Relaxed structures from a DFT study of interstitial H near the interface of amorphous HfO2 on amorphous InGaZn4O7

They can include metastable forms and reference structures, such as a clean host or a free molecule. Learned potentials proposed many of the starting structures, and made any amorphous part.

A periodic cell (Ga11HHf40In11O157Zn44, charge -1), relaxed in r2SCAN:
264
Lattice="11 0 0 0 11 0 0 0 26.5684" pbc="T T T"
O 4.423 8.654 0.049
O 0.008 7.038 0.535
O 3.058 6.473 0.578
O 9.661 9.295 0.772
In 1.474 2.554 0.912
O 6.783 9.014 0.884
Zn 7.324 7.144 1.075
Zn 0.018 10.681 1.074
O 1.855 9.956 1.234
O 6.194 5.574 1.26
Zn 2.892 8.357 1.327
Zn 5.646 1.869 1.503
O 1.527 4.559 1.464
O 5.091 10.992 1.475
In 8.005 10.534 1.654
Zn 4.381 5.83 1.941
H 0.051 2.45 2.144
Zn 3.254 0.021 2.151
Zn 10.162 7.836 2.151
O 9.736 0.518 2.384
O 5.058 3.513 2.405
Zn 5.524 9.179 2.478
O 2.554 1.791 2.565
O 8.736 3.948 2.675
Zn 6.79 4.338 2.67
O 8.423 7.136 2.744
O 4.251 7.797 2.733
O 7.189 1.462 2.807
Ga 8.92 2.163 2.988
Zn 1.473 5.21 3.233
O 7.065 9.832 3.546
Zn 0.802 2.009 3.684
O 3.413 5.499 3.689
O 0.078 6.431 3.69
In 3.624 3.235 3.804
O 10.27 9.03 3.876
O 4.066 10.55 3.952
In 8.996 5.596 4.087
Zn 5.926 0.389 4.178
Ga 3.712 7.193 4.439
Zn 8.216 8.557 4.353
Zn 10.075 10.9 4.424
O 1.653 3.58 4.481
O 9.934 1.943 4.579
O 6.997 4.886 4.578
O 2.206 8.371 4.574
Ga 0.426 7.893 4.777
O 1.273 0.335 5.01
O 4.967 2.136 5.004
Ga 2.759 10.094 5.113
Zn 6.318 3.39 5.503
O 8.228 7.153 5.657
O 5.043 7.45 5.658
O 9.966 4.943 5.878
Zn 0.95 4.68 5.967
O 8.954 10.496 6.01
Zn 6.479 6.171 6.055
Zn 9.529 3.058 6.176
O 6.052 10.911 6.242
O 2.204 6.027 6.473
Ga 1.155 1.336 6.58
O 0.045 7.932 6.568
Zn 4.649 1.249 6.698
O 7.725 2.458 6.74
Zn 5.395 9.07 6.661
O 3.382 9.654 6.824
Ga 7.705 0.527 6.868
O 5.348 4.574 6.897
O 0.407 2.959 6.964
In 9.436 6.573 7.309
Zn 10.151 9.591 7.263
O 2.83 1.213 7.378
Zn 3.673 5.29 7.474
O 0.192 0.227 7.707
Zn 1.849 7.526 7.673
O 7.646 5.515 8.005
O 6.345 8.377 8.293
O 5.234 2.014 8.444
In 6.577 3.655 8.415
Ga 2.665 10.475 8.409
O 7.718 0.273 8.689
Zn 0.659 3.898 8.724
O 10.707 5.6 8.722
O 9.405 8.425 8.709
O 1.539 9.042 8.849
O 2.609 4.136 8.928
O 3.527 6.878 8.875
Zn 3.329 2.344 9.165
Ga 0.261 0.935 9.413
Zn 4.633 8.38 9.381
Zn 5.767 0.549 9.563
In 6.729 6.466 9.595
O 4.211 10.271 9.554
O 2.057 0.762 9.814
O 10.673 2.596 9.801
In 7.71 9.354 9.753
O 5.376 4.877 10.048
In 10.954 8.955 10.255
Zn 8.302 1.345 10.391
O 7.389 3.103 10.395
O 10.121 10.893 10.366
In 3.329 5.494 10.46
Ga 10.285 5.927 10.458
O 6.052 8.01 10.818
O 8.435 6.126 10.875
O 4.087 2.096 11.016
O 0.529 7.136 11.067
O 6.916 10.996 11.052
Zn 5.599 3.325 11.36
O 8.938 8.877 11.466
In 3.353 10.982 11.491
Zn 8.424 4.266 11.616
O 10.43 4.555 11.708
Zn 10.777 2.625 11.759
O 1.608 9.801 11.912
O 2.297 4.593 12.082
O 3.724 6.885 12.108
Zn 2.071 7.956 12.154
Zn 9.433 10.62 12.228
O 9.096 1.592 12.283
Zn 2.759 2.661 12.38
Zn 8.319 7.399 12.53
Ga 5.186 7.949 12.539
O 4.733 9.739 12.566
Zn 6.404 10.78 12.909
O 1.031 1.828 12.956
Zn 0.585 5.444 13.056
O 5.159 4.007 13.156
O 3.734 0.939 13.437
O 6.561 7.035 13.397
O 8.192 4.103 13.544
Zn 3.502 5.123 13.603
Zn 1.07 10.861 13.665
O 6.557 1.612 13.765
O 1.405 7.118 13.767
Ga 8.289 2.271 13.852
O 9.559 6.672 13.868
O 10.224 9.971 13.863
Zn 6.495 5.092 13.956
Zn 10.765 8.124 14.32
O 7.184 9.597 14.266
O 2.966 3.201 14.387
O 10.946 4.272 14.62
Zn 4.096 10.263 14.579
Hf 4.821 2.233 14.664
O 4.536 8.218 14.724
O 2.202 9.721 14.866
Hf 1.148 2.692 14.975
O 9.335 1.533 15.175
Hf 9.292 5.261 15.324
O 3.13 5.754 15.422
Hf 2.599 7.714 15.412
Hf 8.762 10.327 15.363
Hf 6.519 7.85 15.521
O 1.005 0.851 15.578
O 7.273 5.896 15.591
O 4.782 0.69 16.01
O 5.12 3.763 16.026
O 0.665 7.942 16.149
O 8.481 8.352 16.107
O 8.213 3.761 16.221
O 7.552 0.464 16.536
O 10.273 9.998 16.61
O 1.844 3.305 16.801
Hf 1.33 10.277 16.85
O 5.402 6.576 17.01
O 5.891 9.108 17.008
Hf 3.403 4.62 17.102
O 9.83 6.027 17.1
Hf 8.747 2.069 17.221
O 2.918 8.778 17.178
Hf 6.619 4.719 17.368
Hf 10.12 8.03 17.461
Hf 5.86 0.072 17.663
O 1.957 0.695 18.075
O 10.27 3.513 18.057
Hf 4.481 7.926 18.189
O 10.17 1.029 18.292
O 7.26 2.862 18.326
O 2.987 6.219 18.281
Hf 0.92 2.298 18.527
O 4.903 4.264 18.488
O 0.354 9.39 18.641
O 7.708 5.804 18.727
O 8.773 8.673 18.91
O 7.51 0.29 19.006
O 4.732 9.886 18.965
O 5.091 1.49 19.202
O 2.333 3.79 19.21
Hf 9.589 5.109 19.181
O 0.29 6.825 19.281
Hf 9.379 10.607 19.579
O 5.672 7.43 19.809
Hf 4.205 3.222 20.081
Hf 1.861 5.675 20.059
Hf 7.23 1.992 20.32
Hf 7.691 7.697 20.295
O 8.673 3.64 20.376
Hf 1.099 8.786 20.368
O 0.655 1.988 20.531
O 2.795 7.582 20.548
O 2.411 10.318 20.598
Hf 4.372 10.973 20.566
O 10.974 4.665 20.729
O 9.004 1.129 20.843
O 9.014 6.411 20.924
O 5.914 3.415 21.099
O 10.902 10.351 21.063
O 3.359 1.666 21.232
O 3.599 5.004 21.151
O 8.373 9.527 21.286
O 6.182 0.53 21.433
Hf 10.033 2.744 21.582
Hf 4.718 7.38 21.642
Hf 1.595 0.714 21.896
O 4.746 9.448 21.881
O 10.997 7.998 22.043
O 6.734 7.987 22.145
O 1.45 5.957 22.269
Hf 10.258 5.902 22.468
O 5.756 5.875 22.593
O 7.88 2.541 22.662
Hf 6.631 10.044 22.717
O 10.831 1.167 22.949
Hf 9.922 9.872 22.875
O 1.769 3.247 22.982
Hf 6.571 4.07 22.968
Hf 2.988 4.679 23.1
O 1.647 9.751 23.067
O 10.339 3.952 23.212
O 3.599 7.342 23.329
O 8.296 5.48 23.409
Hf 1.569 7.729 23.459
O 4.646 3.477 23.618
O 8.311 10.891 23.582
O 8.875 8.256 23.759
O 2.263 1.006 23.891
Hf 7.148 7.079 24.073
O 5.777 0.597 24.251
O 10.999 6.692 24.425
Hf 0.558 2.457 24.523
O 6.109 8.9 24.493
Hf 7.772 1.514 24.69
O 2.522 5.68 24.798
O 10.784 9.674 24.766
Hf 4.044 1.9 24.851
Zn 9.176 4.156 24.905
O 7.218 3.585 24.966
O 9.567 2.109 25.111
O 5.639 6.101 25.192
Hf 1.828 10.416 25.155
O 2.138 8.374 25.303
Hf 3.98 7.178 25.416
O 2.409 2.904 25.646
Hf 9.873 8.053 25.65
O 3.696 0.041 25.733
O 0.023 4.105 25.769
O 8.203 6.963 25.885
Hf 5.608 10.223 26.063
O 0.762 0.895 26.188
Zn 5.948 4.41 26.25
O 5.13 2.61 26.339
O 7.332 0.476 26.41
Hf 1.19 5.627 26.377

A periodic cell (Ga11HHf40In11O157Zn44, net moment 1 μB), relaxed in r2SCAN:
264
Lattice="11 0 0 0 11 0 0 0 26.5684" pbc="T T T"
O 4.454 8.489 0.093
O 2.942 6.367 0.592
O 0.14 7.261 0.567
H 9.711 4.659 0.703
In 1.363 2.535 0.905
O 9.678 9.508 0.882
O 6.761 8.959 0.975
Zn 0.109 10.778 1.05
Zn 7.332 7.083 1.107
O 1.926 9.992 1.087
Zn 5.756 1.759 1.332
O 6.144 5.528 1.255
Zn 2.824 8.309 1.326
O 1.141 4.503 1.504
O 5.116 10.94 1.466
In 7.97 10.52 1.63
O 10.79 1.529 2.04
Zn 4.41 6.002 1.96
Zn 3.278 0.036 2.099
Zn 10.176 7.907 2.167
O 7.714 1.45 2.33
O 2.577 1.832 2.443
O 5.328 3.243 2.441
O 8.894 4.124 2.565
Zn 6.89 4.324 2.642
Zn 5.486 9.125 2.569
O 8.43 7.232 2.738
Ga 9.232 2.345 2.792
O 4.144 7.799 2.808
Zn 1.446 5.196 3.225
O 3.436 5.407 3.582
O 0.087 6.526 3.643
O 7.008 9.944 3.585
Zn 0.94 1.852 3.737
In 3.718 3.208 3.705
O 10.242 9.192 3.883
O 3.962 10.576 3.944
In 9.025 5.699 4.088
Zn 5.769 0.268 4.353
O 1.704 3.525 4.416
O 9.922 1.894 4.516
O 7.074 4.857 4.548
O 2.16 8.377 4.531
Zn 8.207 8.721 4.49
Ga 3.567 7.035 4.595
Zn 10.133 10.95 4.727
Ga 0.378 7.974 4.758
O 5.026 2.08 4.983
O 1.255 0.303 5.074
Ga 2.733 10.039 5.15
Zn 6.381 3.362 5.48
O 8.257 7.182 5.64
O 5.058 7.41 5.615
O 10.043 4.966 5.831
Zn 1.046 4.701 5.897
Zn 6.509 6.144 6.041
Zn 9.559 3.081 6.124
O 8.872 10.361 6.081
O 2.399 6.115 6.211
O 5.992 10.861 6.349
Ga 1.181 1.363 6.631
O 0.086 7.943 6.565
Zn 4.675 1.332 6.741
O 7.765 2.42 6.717
Zn 5.368 8.983 6.702
O 5.365 4.531 6.848
Ga 7.679 0.499 6.911
O 0.467 3.016 6.912
O 3.298 9.488 6.856
In 9.463 6.575 7.307
O 2.855 1.127 7.368
Zn 10.203 9.577 7.366
Zn 3.709 5.303 7.457
Zn 1.991 7.679 7.53
O 0.069 0.332 7.685
O 7.652 5.519 7.953
O 6.354 8.345 8.305
In 6.599 3.659 8.403
Ga 2.683 10.47 8.446
O 5.229 2.034 8.483
O 7.702 0.276 8.727
Zn 0.656 3.901 8.706
O 10.709 5.591 8.716
O 9.407 8.398 8.742
O 3.486 6.91 8.814
O 1.456 9.117 8.81
O 2.621 4.161 8.861
Zn 3.327 2.372 9.198
Ga 0.249 0.943 9.426
Zn 4.647 8.364 9.397
Zn 5.765 0.551 9.59
In 6.756 6.464 9.577
O 4.212 10.26 9.575
O 2.057 0.793 9.809
O 10.695 2.617 9.811
In 7.714 9.352 9.78
O 5.357 4.907 10.021
In 10.953 8.953 10.293
Zn 8.285 1.366 10.414
O 7.383 3.129 10.408
In 3.302 5.523 10.427
O 10.117 10.898 10.377
Ga 10.3 5.927 10.452
O 6.065 8.013 10.819
O 8.447 6.133 10.871
O 4.083 2.114 11.036
O 6.918 0.003 11.083
O 0.557 7.125 11.07
Zn 5.588 3.369 11.35
In 3.355 0.001 11.51
O 8.95 8.883 11.493
Zn 8.434 4.277 11.626
O 10.434 4.568 11.721
Zn 10.79 2.64 11.765
O 1.612 9.817 11.924
O 2.304 4.61 12.075
O 3.731 6.895 12.097
Zn 2.087 7.971 12.152
Zn 9.427 10.64 12.234
O 9.105 1.613 12.293
Zn 2.76 2.685 12.392
Zn 8.323 7.392 12.525
Ga 5.195 7.96 12.52
O 4.729 9.745 12.586
Zn 6.4 10.793 12.929
O 1.038 1.844 12.981
Zn 0.599 5.459 13.047
O 5.168 4.019 13.17
O 6.558 7.048 13.403
O 3.743 0.956 13.46
O 8.209 4.122 13.566
Zn 3.514 5.148 13.594
Zn 1.069 10.884 13.675
O 6.568 1.623 13.79
O 1.409 7.136 13.765
Ga 8.296 2.287 13.857
O 9.557 6.688 13.879
O 10.227 9.996 13.874
Zn 6.507 5.106 13.957
Zn 10.765 8.142 14.303
O 7.176 9.604 14.286
O 2.981 3.229 14.401
O 10.965 4.294 14.638
Zn 4.098 10.273 14.586
Hf 4.831 2.249 14.67
O 4.531 8.231 14.753
O 2.198 9.749 14.886
Hf 1.164 2.713 14.985
O 9.338 1.552 15.189
Hf 9.302 5.27 15.323
O 3.137 5.773 15.435
Hf 2.592 7.729 15.402
Hf 8.762 10.346 15.362
Hf 6.524 7.863 15.504
O 1 0.883 15.618
O 7.279 5.91 15.601
O 4.783 0.701 16.022
O 5.142 3.775 16.058
O 0.654 7.958 16.143
O 8.48 8.365 16.11
O 8.224 3.781 16.248
O 7.547 0.487 16.531
O 10.26 10.014 16.622
O 1.867 3.325 16.823
Hf 1.323 10.281 16.852
O 5.404 6.559 17.022
O 5.901 9.105 17.012
Hf 3.425 4.64 17.104
O 9.822 6.031 17.116
Hf 8.755 2.075 17.221
O 2.905 8.76 17.193
Hf 6.628 4.738 17.372
Hf 10.099 8.038 17.439
Hf 5.861 0.073 17.65
O 1.974 0.674 18.1
O 10.277 3.521 18.103
Hf 4.49 7.929 18.171
O 10.186 1.029 18.277
O 7.278 2.888 18.346
O 2.992 6.207 18.333
Hf 0.935 2.285 18.517
O 4.918 4.279 18.522
O 0.358 9.363 18.637
O 7.723 5.854 18.783
O 8.78 8.671 18.924
O 7.537 0.304 18.989
O 4.731 9.881 18.955
O 5.094 1.487 19.197
Hf 9.618 5.122 19.207
O 2.333 3.762 19.254
O 0.286 6.777 19.318
Hf 9.398 10.616 19.571
O 5.645 7.415 19.81
Hf 4.214 3.208 20.079
Hf 1.86 5.654 20.077
Hf 7.686 7.628 20.244
Hf 7.255 1.998 20.29
O 8.664 3.663 20.423
Hf 1.117 8.778 20.359
O 0.633 1.941 20.517
O 2.775 7.545 20.636
O 2.424 10.314 20.634
Hf 4.393 10.954 20.56
O 9.033 1.161 20.828
O 10.952 4.639 20.791
O 9.03 6.417 20.983
O 5.917 3.368 21.135
O 10.917 10.318 21.054
O 3.558 4.941 21.226
O 3.404 1.642 21.27
O 8.395 9.527 21.295
O 6.227 0.507 21.383
Hf 10.046 2.79 21.591
Hf 4.728 7.348 21.655
Hf 1.612 0.75 21.891
O 4.794 9.431 21.864
O 6.765 7.945 22.121
O 0.068 7.989 22.07
O 1.409 5.913 22.312
O 5.78 5.847 22.578
Hf 10.221 5.947 22.558
Hf 6.71 10.004 22.617
O 7.936 2.545 22.731
O 1.607 3.069 22.782
O 10.795 1.047 22.948
Hf 9.977 9.806 22.857
Hf 6.507 4.033 22.99
Hf 2.801 4.53 23.084
O 1.677 9.784 23.131
O 10.341 3.956 23.361
O 3.664 7.397 23.371
O 8.239 5.406 23.471
Hf 1.64 7.704 23.472
O 4.522 3.45 23.583
O 8.358 10.802 23.611
O 8.996 8.08 23.676
O 2.323 1.102 23.978
O 5.852 0.668 24.091
Hf 7.155 7.071 24.061
Hf 0.442 2.337 24.439
O 0.042 6.663 24.509
O 6.203 8.925 24.453
Hf 7.844 1.465 24.637
Hf 4.25 1.682 24.637
O 2.471 5.702 24.738
O 10.779 9.658 24.805
Zn 8.961 4.197 24.949
O 7.024 3.428 25
O 5.647 6.036 25.175
Hf 1.887 10.374 25.173
O 9.571 2.208 25.253
O 2.175 8.345 25.314
Hf 3.946 7.049 25.433
O 1.5 3.564 25.639
O 3.817 10.878 25.602
Hf 9.914 8.053 25.68
O 8.148 7.144 25.899
O 0.859 0.925 26.092
Hf 5.642 10.036 26.096
O 7.253 0.412 26.315
O 4.736 2.593 26.308
Zn 5.771 4.322 26.269
O 10.042 4.863 26.379
Hf 1.088 5.593 26.352

A periodic cell (Ga11HHf40In11O157Zn44, net moment 1 μB), relaxed in r2SCAN:
264
Lattice="11 0 0 0 11 0 0 0 26.5684" pbc="T T T"
O 4.386 8.62 0.141
O 10.943 7.104 0.538
O 2.943 6.476 0.67
In 1.432 2.497 0.871
O 6.77 8.947 0.901
O 9.718 9.482 0.852
Zn 7.348 7.089 1.114
Zn 0.17 10.74 1.135
O 6.178 5.539 1.295
Zn 5.9 1.793 1.443
O 1.911 9.977 1.36
O 1.267 4.468 1.479
Zn 2.881 8.357 1.502
O 5.182 10.975 1.49
In 7.986 10.482 1.594
O 10.821 1.546 2.016
Zn 4.433 5.984 1.983
Zn 3.343 0.066 2.146
Zn 10.16 7.895 2.184
O 7.789 1.436 2.264
O 2.603 1.84 2.482
O 5.34 3.268 2.513
Zn 5.549 9.117 2.528
O 8.879 4.116 2.665
Zn 6.897 4.353 2.7
Ga 9.27 2.354 2.796
O 8.415 7.25 2.768
O 4.248 7.779 2.872
Zn 1.457 5.175 3.229
O 3.441 5.407 3.602
O 0.102 6.518 3.625
O 7.051 9.954 3.568
Zn 0.965 1.842 3.731
In 3.724 3.207 3.751
O 10.269 9.184 3.878
O 4.001 10.559 3.979
In 9.027 5.71 4.119
Zn 5.793 0.239 4.38
O 1.7 3.529 4.431
O 9.951 1.875 4.514
O 2.191 8.357 4.524
Zn 8.223 8.727 4.503
O 7.071 4.883 4.606
Ga 3.603 7.018 4.628
Zn 10.158 10.936 4.731
Ga 0.406 7.961 4.751
O 5.044 2.06 5.007
O 1.273 0.293 5.081
Ga 2.747 10.025 5.154
Zn 6.382 3.361 5.492
O 8.278 7.197 5.661
O 5.06 7.384 5.692
Zn 1.053 4.699 5.916
O 10.055 4.968 5.851
Zn 9.572 3.075 6.117
Zn 6.527 6.143 6.1
O 8.888 10.354 6.082
O 2.405 6.108 6.228
O 6.012 10.845 6.37
Ga 1.191 1.358 6.633
O 0.106 7.939 6.558
O 7.781 2.413 6.721
Zn 5.372 8.982 6.729
Zn 4.688 1.318 6.759
Ga 7.7 0.495 6.919
O 0.472 3.008 6.92
O 5.353 4.5 6.873
O 3.296 9.48 6.867
In 9.474 6.579 7.321
O 2.862 1.125 7.38
Zn 10.223 9.568 7.366
Zn 3.712 5.298 7.474
Zn 2.002 7.68 7.535
O 0.075 0.328 7.687
O 7.638 5.529 7.953
O 6.359 8.345 8.331
In 6.599 3.651 8.413
O 5.234 2.021 8.501
Ga 2.678 10.468 8.452
O 7.713 0.273 8.735
Zn 0.648 3.894 8.714
O 10.699 5.582 8.732
O 9.419 8.396 8.746
O 3.484 6.91 8.829
O 1.453 9.114 8.817
O 2.611 4.156 8.872
Zn 3.325 2.368 9.2
Ga 0.24 0.94 9.428
Zn 4.643 8.363 9.418
Zn 5.766 0.535 9.599
In 6.741 6.46 9.59
O 4.205 10.257 9.584
O 2.046 0.79 9.815
O 10.677 2.611 9.815
In 7.722 9.347 9.783
O 5.343 4.904 10.03
In 10.956 8.951 10.305
Zn 8.281 1.369 10.411
O 7.375 3.13 10.415
In 3.287 5.52 10.434
O 10.113 10.892 10.383
Ga 10.289 5.926 10.464
O 6.053 8.007 10.84
O 8.434 6.134 10.879
O 4.065 2.114 11.044
O 0.55 7.119 11.079
O 6.92 10.995 11.088
Zn 5.574 3.364 11.35
In 3.336 0.002 11.512
O 8.944 8.875 11.5
Zn 8.417 4.281 11.637
O 10.416 4.567 11.734
Zn 10.774 2.641 11.768
O 1.595 9.814 11.929
O 2.28 4.61 12.079
O 3.714 6.889 12.113
Zn 2.074 7.97 12.164
Zn 9.405 10.64 12.232
O 9.089 1.615 12.293
Zn 2.741 2.688 12.396
Zn 8.294 7.392 12.534
Ga 5.175 7.96 12.532
O 4.707 9.746 12.588
Zn 6.379 10.788 12.927
O 1.017 1.848 12.99
Zn 0.584 5.463 13.057
O 5.148 4.016 13.165
O 6.532 7.044 13.419
O 3.714 0.955 13.463
O 8.187 4.125 13.577
Zn 3.504 5.157 13.582
Zn 1.046 10.889 13.676
O 6.546 1.619 13.784
O 1.379 7.148 13.775
Ga 8.272 2.288 13.851
O 9.531 6.691 13.89
O 10.204 10.002 13.876
Zn 6.48 5.099 13.973
Zn 10.736 8.149 14.303
O 7.143 9.601 14.289
O 2.961 3.232 14.41
Zn 4.073 10.277 14.592
Hf 4.81 2.247 14.665
O 10.944 4.302 14.65
O 4.5 8.24 14.758
O 2.169 9.76 14.894
Hf 1.143 2.72 14.988
O 9.303 1.549 15.186
Hf 9.279 5.277 15.334
O 3.115 5.785 15.412
Hf 2.563 7.74 15.412
Hf 8.728 10.351 15.355
Hf 6.489 7.859 15.516
O 0.966 0.895 15.627
O 7.255 5.912 15.615
O 4.76 0.707 16.026
O 5.128 3.785 16.029
O 8.453 8.368 16.109
O 0.624 7.976 16.152
O 8.205 3.785 16.254
O 7.522 0.48 16.54
O 10.222 10.033 16.625
O 1.847 3.336 16.831
Hf 1.288 10.294 16.86
O 5.359 6.559 17.022
O 5.866 9.102 17.019
Hf 3.407 4.65 17.074
O 9.805 6.041 17.135
Hf 8.731 2.074 17.217
O 2.871 8.777 17.202
Hf 6.596 4.724 17.369
Hf 10.062 8.056 17.435
Hf 5.836 0.067 17.654
O 1.94 0.693 18.101
O 10.255 3.523 18.083
Hf 4.442 7.926 18.185
O 10.149 1.045 18.308
O 7.243 2.864 18.335
O 2.956 6.206 18.299
Hf 0.915 2.308 18.52
O 4.877 4.255 18.494
O 0.287 9.402 18.652
O 7.677 5.829 18.764
O 8.731 8.665 18.915
O 7.493 0.279 19
O 4.716 9.879 18.969
O 5.085 1.49 19.22
Hf 9.562 5.107 19.187
O 2.301 3.772 19.28
O 0.297 6.842 19.357
Hf 9.36 10.6 19.555
O 5.62 7.406 19.814
Hf 4.181 3.223 20.082
Hf 1.858 5.667 20.076
Hf 7.197 1.972 20.297
Hf 7.649 7.647 20.259
O 8.625 3.639 20.399
Hf 1.047 8.744 20.355
O 0.623 1.985 20.534
O 2.768 7.586 20.564
O 2.384 10.283 20.56
Hf 4.345 10.96 20.558
O 8.973 1.11 20.847
O 10.935 4.653 20.756
O 9.002 6.405 20.924
O 5.898 3.403 21.114
O 10.87 10.335 21.069
O 3.32 1.649 21.202
O 3.621 5.062 21.15
O 8.334 9.5 21.292
O 6.165 0.49 21.419
Hf 9.997 2.721 21.567
Hf 4.673 7.374 21.635
Hf 1.571 0.676 21.83
O 4.706 9.424 21.892
O 6.704 7.929 22.133
O 10.935 7.997 22.078
O 1.422 5.973 22.291
Hf 10.252 5.883 22.434
O 7.858 2.511 22.695
O 5.676 5.86 22.661
Hf 6.616 9.984 22.67
Hf 6.584 4.086 22.94
Hf 9.853 9.863 22.85
O 10.856 1.205 22.958
O 1.869 3.394 23.026
O 1.666 9.743 23.035
Hf 3.121 4.824 23.14
O 10.312 3.904 23.234
O 3.54 7.226 23.346
O 8.274 5.501 23.386
Hf 1.514 7.727 23.473
O 8.261 10.912 23.54
O 4.689 3.495 23.653
O 2.308 1.044 23.802
O 8.786 8.303 23.805
Hf 7.086 7.07 24.103
O 5.724 0.598 24.197
Hf 0.668 2.551 24.407
O 10.938 6.713 24.464
O 6.04 8.879 24.482
Hf 7.574 1.484 24.613
O 10.776 9.657 24.724
Hf 4.043 1.91 24.846
Zn 9.163 4.229 24.912
O 2.457 5.669 24.886
O 7.281 3.602 24.969
Hf 1.825 10.444 25.039
O 9.518 1.975 25.194
O 5.575 6.107 25.251
O 2.15 8.417 25.282
Hf 3.889 7.166 25.498
Hf 9.831 8.092 25.647
O 3.673 0.035 25.722
O 2.437 2.905 25.654
O 10.978 4.073 25.739
H 9.901 1.428 25.896
O 8.189 6.945 25.895
O 0.751 0.905 26.047
Hf 5.558 10.162 26.072
O 7.323 0.328 26.274
O 5.239 2.548 26.298
Zn 5.957 4.395 26.262
Hf 1.093 5.632 26.426
